Relaxed surfaces of PtSn (P63/mmc)

Miller indices refer to the conventional cell with roughly a = 4.1 Å, c = 5.4 Å. A slab's termination, or an adsorbate's site, needn't be the most stable one. Unless it was free, the lattice is the bulk crystal's, which may come from another functional.

A (10-10) slab (6 Pt and 6 Sn atoms), relaxed in r2SCAN:
12
Lattice="4.1375 0 0 0 5.4749 0 0 0 23.8351" pbc="T T F"
Sn 0 4.106 7.267
Pt 2.069 0.007 8.422
Pt 2.069 2.731 8.422
Sn 0 1.369 9.518
Sn 2.069 4.106 10.733
Pt 0 0 11.918
Pt 0 2.737 11.918
Sn 2.069 1.369 13.102
Sn 0 4.106 14.317
Pt 2.069 2.744 15.413
Pt 2.069 5.468 15.413
Sn 0 1.369 16.568

A (10-10) slab with H added as an adsorbate (1 H, 12 Pt and 12 Sn atoms), relaxed in r2SCAN with the first 14 atoms held:
25
Lattice="4.1375 5.4749 0 -4.1375 5.4749 0 0 0 23.8351" pbc="T T F"
Sn 0 4.106 6.017
Sn 0 9.581 6.017
Pt -2.069 5.482 7.172
Pt 2.069 5.482 7.172
Pt -2.069 8.206 7.172
Pt 2.069 8.206 7.172
Sn 0 1.369 8.268
Sn 0 6.844 8.268
Sn -2.069 4.106 9.483
Sn 2.069 4.106 9.483
Pt 0 0 10.668
Pt 0 2.737 10.668
Pt 0 5.475 10.668
Pt 0 8.212 10.668
Sn -2.069 6.823 11.894
Sn 2.069 6.864 11.894
Sn 0.008 4.106 13.063
Sn -0.006 9.581 13.064
Pt 2.069 2.739 14.181
Pt 2.069 5.474 14.181
Pt -2.068 2.737 14.301
Pt -2.068 5.475 14.301
Sn 0.001 1.368 15.417
H -2.062 4.106 15.402
Sn 0.001 6.844 15.417

A (10-10) slab with H added as an adsorbate (1 H, 12 Pt and 12 Sn atoms), relaxed in r2SCAN with the first 14 atoms held:
25
Lattice="4.1375 5.4749 0 -4.1375 5.4749 0 0 0 23.8351" pbc="T T F"
Sn 0 4.106 6.017
Sn 0 9.581 6.017
Pt -2.069 5.482 7.172
Pt 2.069 5.482 7.172
Pt -2.069 8.206 7.172
Pt 2.069 8.206 7.172
Sn 0 1.369 8.268
Sn 0 6.844 8.268
Sn -2.069 4.106 9.483
Sn 2.069 4.106 9.483
Pt 0 0 10.668
Pt 0 2.737 10.668
Pt 0 5.475 10.668
Pt 0 8.212 10.668
Sn -2.064 6.843 11.84
Sn 2.064 6.844 11.84
Sn 0 4.126 13.094
Sn 0 9.562 13.094
Pt -2.067 2.743 14.159
Pt 2.067 2.741 14.158
Pt -2.071 5.471 14.159
Pt 2.07 5.471 14.159
Sn 0 1.369 15.253
Sn 0 6.844 15.345
H 0 1.369 16.987

A (10-10) slab with CO added as an adsorbate (1 C, 1 O, 12 Pt and 12 Sn atoms), relaxed in r2SCAN with the first 14 atoms held:
26
Lattice="4.1375 5.4749 0 -4.1375 5.4749 0 0 0 23.8351" pbc="T T F"
Sn 0 4.106 6.017
Sn 0 9.581 6.017
Pt -2.069 5.482 7.172
Pt 2.069 5.482 7.172
Pt -2.069 8.206 7.172
Pt 2.069 8.206 7.172
Sn 0 1.369 8.268
Sn 0 6.844 8.268
Sn -2.069 4.106 9.483
Sn 2.069 4.106 9.483
Pt 0 0 10.668
Pt 0 2.737 10.668
Pt 0 5.475 10.668
Pt 0 8.212 10.668
Sn -2.068 6.833 11.903
Sn 2.069 6.855 11.902
Sn 0.05 4.106 13.05
Sn -0.043 9.581 13.051
Pt 2.072 5.487 14.225
Pt -2.066 8.202 14.229
Pt -2.064 2.759 14.354
Pt -2.064 5.454 14.353
Sn 0.003 1.367 15.487
Sn 0.004 6.846 15.487
C -2.058 4.108 15.889
O -2.052 4.108 17.055

A (10-10) slab with CO added as an adsorbate (1 C, 1 O, 12 Pt and 12 Sn atoms), relaxed in r2SCAN with the first 14 atoms held:
26
Lattice="4.1375 5.4749 0 -4.1375 5.4749 0 0 0 23.8351" pbc="T T F"
Sn 0 4.106 6.017
Sn 0 9.581 6.017
Pt -2.069 5.482 7.172
Pt 2.069 5.482 7.172
Pt -2.069 8.206 7.172
Pt 2.069 8.206 7.172
Sn 0 1.369 8.268
Sn 0 6.844 8.268
Sn -2.069 4.106 9.483
Sn 2.069 4.106 9.483
Pt 0 0 10.668
Pt 0 2.737 10.668
Pt 0 5.475 10.668
Pt 0 8.212 10.668
Sn 2.069 6.831 11.815
Sn -2.068 6.79 11.987
Sn 0.026 4.179 13.062
Sn -0.026 9.655 13.063
Pt -2.069 2.797 14.037
Pt 2.068 2.82 14.226
Pt 2.067 5.552 14.192
Pt -2.066 5.497 14.471
Sn -0.062 1.586 15.417
Sn 0.064 7.067 15.421
C -2.051 4.784 16.251
O -2.038 4.402 17.331
